Relaxed point defects in IrN2 (P21/c)

Each is one defect in a periodic cell, named by the atoms that it adds and removes. Nearby atoms may have rearranged, and its site needn't be the most stable one. Unless it was free, the lattice is the bulk crystal's, which may come from another functional.

One interstitial Si atom (Ir32N64Si, charge +2), loosely relaxed in r2SCAN:
97
Lattice="0 9.7974 0 -9.6736 4.8987 -0.0202 -3.0368 4.8987 9.2693" pbc="T T T"
N -3.52 2.886 0.72
N -8.326 7.786 0.681
N -3.504 7.786 0.734
N -8.334 12.691 0.735
N -6.031 4.424 0.923
N -1.202 4.445 0.918
N -6.029 9.327 0.922
N -1.202 9.335 0.947
Ir -8.869 4.901 0.989
Ir -4.051 4.908 1.022
Ir -8.875 9.813 0.992
Ir -4.048 9.808 1.018
Ir -1.561 2.48 1.258
N -9.215 6.873 1.296
Ir -6.375 7.357 1.274
Ir -1.553 7.36 1.305
Ir -6.383 12.256 1.287
N -4.389 6.877 1.383
N -9.228 11.781 1.373
N -4.39 11.776 1.383
N -6.917 5.331 1.563
N -2.093 5.351 1.567
N -6.921 10.231 1.564
N -2.089 10.242 1.584
N -9.049 9.417 3.003
N -9.085 14.242 3.028
N -1.734 3.164 3.089
N -4.263 4.482 3.064
N -4.269 9.376 3.051
Ir -9.422 7.361 3.226
N -6.736 7.845 3.231
N -1.949 7.834 3.247
N -6.802 12.732 3.227
Ir -4.787 7.359 3.332
Ir -4.835 12.238 3.348
Ir -9.632 12.251 3.319
Ir -2.296 4.964 3.583
Ir -7.13 9.812 3.595
Ir -2.328 9.782 3.627
Ir -7.122 14.698 3.591
N -5.15 5.385 3.699
N -9.967 10.296 3.664
N -5.177 10.269 3.698
N -9.941 15.138 3.67
N -7.585 6.923 3.896
N -2.853 6.945 3.906
N -7.683 11.828 3.884
N -3.067 11.623 4.067
Si -1.523 12.243 4.634
N -9.659 7.984 5.189
N -5.038 7.782 5.372
N -9.864 12.663 5.353
N -5.132 12.686 5.363
N -2.776 4.468 5.588
N -7.543 9.341 5.559
N -2.75 9.31 5.588
Ir -10.391 9.827 5.625
N -7.568 14.225 5.558
Ir -5.596 4.912 5.665
Ir -5.591 9.798 5.661
Ir -10.423 14.641 5.677
Ir -7.888 7.374 5.905
Ir -3.09 7.356 5.941
Ir -7.93 12.251 5.924
N -5.919 6.878 6.03
N -10.769 11.776 6.009
N -5.981 11.765 6.027
Ir -3.292 12.245 6.026
N -3.632 5.364 6.228
N -8.451 10.234 6.207
N -8.455 15.128 6.194
N -10.983 16.444 6.17
N -3.671 10.191 6.253
N -10.63 9.366 7.671
N -5.798 9.379 7.694
N -10.625 14.257 7.692
N -5.801 14.279 7.693
N -8.327 7.835 7.87
N -3.494 7.825 7.885
N -8.33 12.734 7.873
Ir -6.336 7.355 7.97
Ir -11.169 12.249 7.951
Ir -6.345 12.254 7.984
N -3.506 12.732 7.959
Ir -11.159 17.129 8.001
Ir -8.674 9.801 8.239
Ir -8.669 14.702 8.238
Ir -3.84 9.793 8.263
N -11.516 10.273 8.309
N -6.69 10.283 8.336
Ir -3.846 14.702 8.267
N -11.517 15.164 8.339
N -6.687 15.186 8.334
N -4.384 6.915 8.521
N -9.214 11.826 8.522
N -9.199 16.725 8.536
N -4.393 11.82 8.575

One interstitial Si atom (Ir32N64Si, charge +4), loosely relaxed in r2SCAN:
97
Lattice="0 9.7974 0 -9.6736 4.8987 -0.0202 -3.0368 4.8987 9.2693" pbc="T T T"
N -3.505 2.898 0.716
N -8.345 7.783 0.722
N -3.507 7.786 0.72
N -8.356 12.682 0.733
N -6.048 4.435 0.906
N -1.2 4.429 0.939
N -6.044 9.317 0.91
N -1.19 9.32 0.93
Ir -8.883 4.91 1.008
Ir -4.051 4.917 1.005
Ir -8.89 9.802 1.007
Ir -4.046 9.809 0.985
Ir -1.548 2.459 1.285
Ir -6.39 7.348 1.277
Ir -1.555 7.354 1.296
N -4.413 11.801 1.324
Ir -6.406 12.255 1.251
N -9.227 6.878 1.366
N -4.402 6.881 1.371
N -9.239 11.772 1.375
N -6.94 10.218 1.549
N -6.928 5.332 1.557
N -2.096 5.335 1.575
N -2.083 10.226 1.556
N -4.282 4.506 3.043
N -4.263 9.29 2.956
N -9.103 9.384 3.048
N -9.103 14.274 3.041
N -1.91 2.994 3.214
N -6.801 7.823 3.225
N -1.959 7.791 3.243
N -6.835 12.75 3.197
Ir -4.811 7.337 3.328
Ir -9.629 7.361 3.326
Ir -9.642 12.256 3.333
Ir -4.851 12.339 3.256
Ir -2.304 4.921 3.606
Ir -2.261 9.746 3.557
Ir -7.149 9.802 3.577
N -5.206 10.22 3.562
Ir -7.149 14.71 3.595
N -5.173 5.388 3.697
N -9.99 10.288 3.69
N -9.95 15.181 3.698
N -7.684 6.924 3.882
N -2.867 6.919 3.908
N -7.68 11.829 3.875
N -2.809 11.955 3.867
Si -3.916 10.802 4.66
N -5.044 7.732 5.385
N -9.863 7.791 5.357
N -9.857 12.679 5.363
N -5.023 12.679 5.368
N -2.724 4.479 5.584
N -2.601 9.206 5.615
N -7.607 9.318 5.552
Ir -10.407 9.811 5.649
N -7.559 14.221 5.555
Ir -10.383 14.694 5.647
Ir -5.581 4.899 5.652
Ir -5.637 9.714 5.734
Ir -7.913 7.342 5.915
Ir -3.066 7.325 5.945
Ir -7.906 12.253 5.912
N -5.935 6.839 6.027
N -10.746 11.774 6.021
N -5.942 11.754 6.043
Ir -3.015 12.356 6.018
N -10.714 16.693 6.035
N -3.629 5.342 6.226
N -8.457 10.233 6.191
N -8.44 15.124 6.205
N -3.553 10.146 6.252
N -10.622 9.38 7.687
N -5.814 9.36 7.717
N -10.622 14.273 7.692
N -5.785 14.275 7.682
N -8.318 7.831 7.87
N -3.482 7.817 7.904
N -8.321 12.731 7.87
N -3.458 12.744 7.945
Ir -6.336 7.342 7.971
Ir -11.165 12.248 7.967
Ir -6.327 12.257 7.967
Ir -11.144 17.154 7.993
Ir -8.672 9.806 8.235
Ir -8.671 14.699 8.231
Ir -3.845 9.793 8.274
N -11.511 10.281 8.33
N -6.695 10.289 8.332
Ir -3.834 14.706 8.261
N -11.504 15.177 8.339
N -6.681 15.176 8.312
N -4.376 6.916 8.541
N -9.205 11.826 8.519
N -4.373 11.826 8.539
N -9.202 16.719 8.51

One interstitial Si atom (Ir32N64Si), loosely relaxed in r2SCAN:
97
Lattice="0 9.7974 0 -9.6736 4.8987 -0.0202 -3.0368 4.8987 9.2693" pbc="T T T"
N -3.501 2.906 0.711
N -8.356 7.756 0.74
N -3.549 7.802 0.73
N -8.317 12.676 0.655
N -6.021 4.426 0.912
N -1.203 4.439 0.923
N -6.056 9.32 0.922
N -1.207 9.338 0.887
Ir -8.859 4.88 0.976
Ir -4.043 4.924 1.004
Ir -8.895 9.776 0.978
Ir -4.064 9.815 1.001
Ir -1.579 7.367 1.218
N -9.265 11.757 1.227
Ir -1.549 2.467 1.264
Ir -6.413 7.342 1.28
Ir -6.383 12.25 1.272
N -9.254 6.845 1.371
N -4.419 6.892 1.371
N -4.388 11.795 1.364
N -2.098 10.271 1.462
N -6.913 5.317 1.56
N -2.085 5.358 1.554
N -6.936 10.214 1.566
N -8.875 14.052 2.879
N -4.249 4.507 3.038
N -9.064 9.253 3.011
N -4.418 9.376 2.997
Ir -9.294 11.929 3.127
N -1.976 2.984 3.217
N -6.825 7.794 3.23
N -2.072 7.932 3.191
Ir -4.834 7.356 3.333
Ir -4.792 12.284 3.308
N -6.716 12.719 3.255
Ir -9.688 7.335 3.354
Ir -2.54 9.908 3.461
Ir -2.287 4.947 3.587
Ir -7.131 9.759 3.618
Ir -7.116 14.671 3.605
N -5.138 5.397 3.696
N -9.922 10.151 3.654
N -5.209 10.302 3.671
N -7.704 6.888 3.899
N -2.873 6.994 3.892
N -2.894 11.908 3.873
Si -10.261 13.666 3.879
N -10.387 15.42 3.943
N -7.54 11.777 3.97
N -9.836 7.813 5.372
N -5.007 7.807 5.355
N -5.006 12.705 5.356
N -2.682 9.428 5.53
N -9.829 12.716 5.463
N -2.698 4.469 5.551
Ir -5.532 4.924 5.646
N -7.537 9.329 5.563
Ir -10.382 9.831 5.635
N -7.511 14.24 5.578
Ir -5.551 9.827 5.652
Ir -7.871 7.361 5.92
Ir -3.047 7.401 5.91
Ir -7.863 12.261 5.943
Ir -3.059 12.283 5.915
Ir -10.334 14.783 5.859
N -5.888 6.893 6.014
N -10.756 11.802 6.019
N -5.885 11.794 6.025
N -10.73 16.736 6.05
N -3.587 5.367 6.194
N -8.424 10.239 6.201
N -3.602 10.27 6.201
N -8.348 15.162 6.244
N -10.613 9.409 7.661
N -5.775 9.398 7.681
N -5.774 14.298 7.678
N -10.621 14.286 7.793
N -8.294 7.85 7.869
N -3.469 7.862 7.871
N -8.309 12.741 7.892
N -3.469 12.753 7.859
Ir -11.151 17.19 7.946
Ir -6.31 7.373 7.96
Ir -11.171 12.266 7.972
Ir -6.316 12.276 7.972
Ir -3.811 4.923 8.217
Ir -8.655 9.816 8.228
Ir -3.826 9.826 8.221
N -11.517 10.309 8.297
N -6.668 10.3 8.322
Ir -8.648 14.712 8.25
N -6.655 15.196 8.322
N -11.513 15.207 8.352
N -4.357 6.946 8.51
N -9.204 11.831 8.523
N -4.36 11.84 8.486
N -9.195 16.743 8.516

One interstitial Si atom (Ir32N64Si, charge -2), loosely relaxed in r2SCAN:
97
Lattice="0 9.7974 0 -9.6736 4.8987 -0.0202 -3.0368 4.8987 9.2693" pbc="T T T"
N -3.498 2.9 0.711
N -8.358 7.746 0.745
N -3.544 7.801 0.732
N -8.312 12.664 0.657
N -6.013 4.421 0.905
N -1.205 4.439 0.922
N -6.055 9.318 0.915
N -1.196 9.346 0.891
Ir -8.844 4.873 0.972
Ir -4.033 4.92 1.001
Ir -8.899 9.773 0.989
Ir -4.055 9.809 1.021
Ir -1.57 7.376 1.225
N -9.259 11.749 1.248
Ir -1.545 2.468 1.266
Ir -6.409 7.34 1.283
Ir -6.383 12.246 1.266
N -9.248 6.832 1.39
N -4.412 6.887 1.372
N -4.385 11.79 1.369
N -2.082 10.279 1.464
N -6.9 5.311 1.555
N -2.082 5.36 1.558
N -6.934 10.207 1.567
N -8.821 13.95 2.843
N -4.24 4.504 3.035
N -9.07 9.252 3.012
N -4.446 9.36 2.998
Ir -9.278 11.942 3.143
N -1.974 2.983 3.227
N -6.83 7.787 3.231
N -2.021 7.957 3.215
Ir -4.83 7.356 3.33
Ir -4.788 12.281 3.306
N -6.7 12.714 3.253
Ir -9.693 7.343 3.364
Ir -2.585 9.932 3.449
Ir -2.28 4.95 3.588
Ir -7.144 9.762 3.621
Ir -7.098 14.664 3.598
N -5.127 5.394 3.693
N -9.93 10.158 3.653
N -5.225 10.29 3.665
Si -10.213 13.767 3.823
N -7.71 6.875 3.89
N -2.85 7.014 3.894
N -2.902 11.918 3.882
N -7.527 11.775 3.97
N -10.427 15.415 3.971
N -9.847 7.808 5.379
N -5.015 7.808 5.356
N -9.834 12.724 5.436
N -5.01 12.705 5.357
N -2.696 4.472 5.549
N -2.689 9.438 5.518
N -7.543 9.327 5.564
Ir -10.384 9.828 5.635
N -7.508 14.243 5.567
Ir -5.526 4.927 5.651
Ir -5.557 9.825 5.656
Ir -7.881 7.356 5.913
Ir -3.049 7.414 5.897
Ir -7.869 12.266 5.932
Ir -3.062 12.292 5.912
Ir -10.345 14.785 5.89
N -5.893 6.892 6.014
N -10.754 11.813 6.004
N -5.892 11.795 6.027
N -10.741 16.729 6.063
N -3.584 5.375 6.19
N -8.429 10.242 6.197
N -3.608 10.276 6.199
N -8.345 15.163 6.229
N -10.615 9.408 7.653
N -5.78 9.399 7.676
N -5.78 14.3 7.678
N -10.634 14.274 7.824
N -8.297 7.846 7.866
N -3.473 7.864 7.868
N -8.316 12.742 7.884
N -3.475 12.756 7.862
Ir -6.315 7.37 7.962
Ir -11.178 12.264 7.981
Ir -6.318 12.279 7.974
Ir -11.161 17.186 7.957
Ir -3.816 4.929 8.213
Ir -8.657 9.816 8.221
Ir -3.837 9.828 8.217
Ir -8.665 14.708 8.233
N -11.515 10.308 8.295
N -6.671 10.302 8.321
N -6.662 15.192 8.328
N -11.521 15.197 8.365
N -4.36 6.95 8.509
N -9.205 11.831 8.523
N -4.367 11.843 8.493
N -9.199 16.739 8.511

One interstitial Si atom (Ir32N64Si, charge -1, atomic moments summing to 0.9 μB), loosely relaxed in r2SCAN:
97
Lattice="0 9.7974 0 -9.6736 4.8987 -0.0202 -3.0368 4.8987 9.2693" pbc="T T T"
N -3.499 2.904 0.709
N -8.358 7.751 0.74
N -3.547 7.802 0.729
N -8.317 12.668 0.657
N -6.02 4.425 0.91
N -1.204 4.436 0.921
N -6.059 9.319 0.922
N -1.203 9.341 0.892
Ir -8.853 4.877 0.966
Ir -4.042 4.923 1.005
Ir -8.899 9.776 0.979
Ir -4.065 9.812 1.006
Ir -1.579 7.366 1.222
N -9.264 11.754 1.24
Ir -1.548 2.467 1.27
Ir -6.415 7.341 1.282
Ir -6.383 12.251 1.27
N -9.251 6.837 1.378
N -4.417 6.891 1.368
N -4.386 11.794 1.364
N -2.094 10.273 1.461
N -6.91 5.314 1.559
N -2.084 5.355 1.557
N -6.938 10.212 1.568
N -8.853 14 2.861
N -4.246 4.506 3.037
N -9.069 9.257 3.009
N -4.434 9.367 2.993
Ir -9.286 11.946 3.137
N -1.975 2.987 3.225
N -6.829 7.792 3.232
N -2.052 7.94 3.205
Ir -9.688 7.343 3.348
Ir -4.834 7.352 3.326
Ir -4.79 12.285 3.302
N -6.711 12.717 3.257
Ir -2.568 9.919 3.458
Ir -2.287 4.952 3.59
Ir -7.138 9.762 3.621
N -9.929 10.16 3.649
Ir -7.106 14.669 3.607
N -5.134 5.396 3.695
N -5.216 10.296 3.667
N -7.711 6.883 3.896
N -2.869 7.004 3.895
N -2.897 11.914 3.879
Si -10.248 13.716 3.852
N -7.535 11.777 3.974
N -10.407 15.429 3.953
N -9.839 7.81 5.371
N -5.009 7.808 5.352
N -9.828 12.717 5.449
N -5.005 12.705 5.354
N -2.686 9.43 5.524
N -2.696 4.468 5.551
N -7.54 9.327 5.564
Ir -10.383 9.826 5.634
N -7.51 14.24 5.576
Ir -5.53 4.926 5.65
Ir -5.553 9.826 5.654
Ir -7.877 7.356 5.92
Ir -3.047 7.406 5.907
Ir -7.863 12.261 5.942
Ir -3.058 12.286 5.915
Ir -10.34 14.783 5.868
N -5.889 6.894 6.011
N -10.753 11.805 6.01
N -5.886 11.795 6.024
N -10.733 16.731 6.053
N -3.584 5.369 6.193
N -8.426 10.239 6.2
N -3.604 10.271 6.201
N -8.346 15.16 6.244
N -10.61 9.408 7.655
N -5.775 9.398 7.68
N -5.773 14.298 7.679
N -10.618 14.279 7.805
N -8.293 7.85 7.869
N -3.468 7.862 7.871
N -8.309 12.742 7.89
N -3.469 12.754 7.86
Ir -6.311 7.37 7.959
Ir -11.172 12.264 7.974
Ir -6.314 12.275 7.971
Ir -11.152 17.191 7.95
Ir -3.809 4.925 8.217
Ir -8.655 9.816 8.227
Ir -3.827 9.826 8.22
N -11.513 10.308 8.294
N -6.667 10.299 8.323
Ir -8.65 14.712 8.251
N -6.654 15.194 8.324
N -11.511 15.202 8.354
N -4.357 6.948 8.51
N -9.202 11.832 8.524
N -4.361 11.841 8.491
N -9.195 16.741 8.515

One interstitial Si atom (Ir32N64Si, charge +1, atomic moments summing to 1 μB), loosely relaxed in r2SCAN:
97
Lattice="0 9.7974 0 -9.6736 4.8987 -0.0202 -3.0368 4.8987 9.2693" pbc="T T T"
N -3.532 2.889 0.722
N -8.327 7.782 0.685
N -3.502 7.784 0.731
N -8.338 12.691 0.738
N -6.036 4.424 0.924
N -1.204 4.44 0.911
N -6.03 9.326 0.922
N -1.202 9.333 0.94
Ir -8.876 4.905 0.996
Ir -4.055 4.906 1.019
Ir -8.877 9.806 0.997
Ir -4.046 9.809 1.014
Ir -1.567 2.481 1.235
N -9.228 6.881 1.307
Ir -6.376 7.357 1.279
Ir -1.55 7.358 1.304
Ir -6.389 12.256 1.288
N -4.388 6.878 1.382
N -9.229 11.779 1.374
N -4.398 11.777 1.381
N -6.923 5.332 1.565
N -2.094 5.349 1.561
N -6.923 10.23 1.564
N -2.089 10.241 1.576
N -9.045 9.41 3.008
N -4.265 9.376 3.048
N -9.085 14.239 3.03
N -1.734 3.153 3.089
N -4.265 4.482 3.061
Ir -9.414 7.352 3.247
N -6.736 7.846 3.233
N -1.95 7.834 3.247
N -6.806 12.73 3.227
Ir -4.788 7.359 3.329
Ir -4.838 12.236 3.342
Ir -9.634 12.25 3.317
Ir -2.294 4.964 3.579
Ir -7.129 9.813 3.598
Ir -2.322 9.785 3.626
Ir -7.124 14.698 3.593
N -5.151 5.386 3.698
N -9.967 10.292 3.669
N -5.174 10.268 3.695
N -9.935 15.139 3.675
N -7.578 6.923 3.907
N -2.855 6.946 3.908
N -7.689 11.826 3.887
N -3.065 11.629 4.045
Si -1.523 12.248 4.635
N -9.658 7.978 5.213
N -9.864 12.662 5.349
N -5.03 7.782 5.37
N -5.141 12.686 5.35
N -2.784 4.469 5.581
N -7.546 9.34 5.561
N -2.751 9.316 5.588
Ir -10.398 9.823 5.631
N -7.568 14.222 5.559
Ir -5.595 4.91 5.663
Ir -5.59 9.796 5.659
Ir -10.424 14.645 5.678
Ir -7.881 7.372 5.914
Ir -3.085 7.358 5.939
Ir -7.93 12.25 5.927
N -5.913 6.878 6.029
N -10.769 11.774 6.009
N -5.983 11.762 6.024
Ir -3.303 12.256 6.009
N -3.634 5.369 6.226
N -8.455 10.233 6.209
N -3.674 10.198 6.248
N -8.454 15.126 6.195
N -10.984 16.456 6.167
N -10.63 9.367 7.681
N -5.796 9.378 7.693
N -10.625 14.26 7.695
N -5.796 14.277 7.692
N -8.321 7.832 7.876
N -3.49 7.829 7.882
N -8.33 12.731 7.875
N -3.491 12.728 7.949
Ir -6.33 7.353 7.969
Ir -11.168 12.25 7.953
Ir -6.343 12.252 7.978
Ir -11.152 17.128 8.021
Ir -8.673 9.8 8.242
Ir -8.664 14.702 8.237
Ir -3.842 9.802 8.259
N -11.517 10.276 8.316
N -6.689 10.283 8.335
Ir -3.842 14.704 8.26
N -11.515 15.168 8.345
N -6.682 15.185 8.332
N -4.38 6.917 8.518
N -9.217 11.825 8.526
N -9.187 16.72 8.535
N -4.392 11.827 8.572

One interstitial Si atom (Ir32N64Si, charge +3, atomic moments summing to 0.9 μB), loosely relaxed in r2SCAN:
97
Lattice="0 9.7974 0 -9.6736 4.8987 -0.0202 -3.0368 4.8987 9.2693" pbc="T T T"
N -3.518 2.883 0.722
N -8.329 7.786 0.682
N -3.507 7.784 0.735
N -8.334 12.692 0.734
N -6.031 4.424 0.923
N -1.203 4.448 0.918
N -6.032 9.324 0.922
N -1.204 9.334 0.944
Ir -8.874 4.901 0.987
Ir -4.051 4.908 1.016
Ir -8.877 9.812 0.993
Ir -4.05 9.805 1.015
Ir -1.561 2.479 1.265
N -9.206 6.87 1.298
Ir -6.374 7.353 1.275
Ir -1.553 7.36 1.307
Ir -6.381 12.254 1.285
N -4.39 6.875 1.383
N -9.226 11.783 1.369
N -4.391 11.772 1.386
N -6.919 5.327 1.564
N -2.095 5.353 1.569
N -6.922 10.229 1.564
N -2.091 10.239 1.583
N -9.05 9.42 3.005
N -4.266 9.373 3.048
N -9.081 14.241 3.025
N -1.754 3.172 3.076
N -4.261 4.484 3.061
Ir -9.444 7.364 3.225
N -6.744 7.845 3.228
N -1.952 7.83 3.246
N -6.796 12.734 3.225
Ir -4.796 7.359 3.334
Ir -4.823 12.237 3.347
Ir -9.626 12.255 3.316
Ir -2.295 4.966 3.591
Ir -7.125 9.812 3.597
Ir -2.321 9.779 3.625
Ir -7.121 14.697 3.593
N -5.15 5.385 3.698
N -9.967 10.301 3.669
N -5.172 10.268 3.695
N -9.939 15.134 3.662
N -7.601 6.922 3.881
N -2.858 6.944 3.902
N -7.677 11.829 3.883
N -3.053 11.615 4.06
Si -1.522 12.247 4.635
N -9.67 7.992 5.199
N -5.042 7.78 5.373
N -9.861 12.664 5.355
N -5.117 12.687 5.376
N -2.779 4.473 5.594
N -7.547 9.34 5.562
N -2.752 9.307 5.588
Ir -10.398 9.829 5.632
N -7.569 14.223 5.559
Ir -5.598 4.911 5.663
Ir -5.594 9.797 5.659
Ir -10.423 14.642 5.666
Ir -7.896 7.372 5.91
Ir -3.092 7.353 5.941
Ir -7.923 12.25 5.922
N -5.923 6.875 6.031
N -10.767 11.778 6.01
N -5.975 11.764 6.028
Ir -3.273 12.244 6.031
N -3.638 5.366 6.231
N -8.453 10.235 6.208
N -8.457 15.124 6.196
N -10.964 16.437 6.181
N -3.669 10.189 6.252
N -10.628 9.37 7.674
N -5.797 9.38 7.693
N -10.624 14.256 7.688
N -5.8 14.282 7.693
N -8.329 7.837 7.871
N -3.493 7.826 7.887
Ir -11.165 12.248 7.95
N -8.329 12.734 7.873
Ir -6.338 7.355 7.971
Ir -6.345 12.256 7.981
N -3.513 12.739 7.958
Ir -11.158 17.13 7.991
Ir -8.669 9.804 8.241
Ir -8.668 14.701 8.24
Ir -3.842 9.798 8.263
N -11.515 10.274 8.312
N -6.687 10.285 8.334
Ir -3.845 14.708 8.269
N -11.516 15.161 8.339
N -6.688 15.185 8.333
N -4.385 6.917 8.522
N -9.211 11.825 8.522
N -9.202 16.725 8.535
N -4.389 11.823 8.574
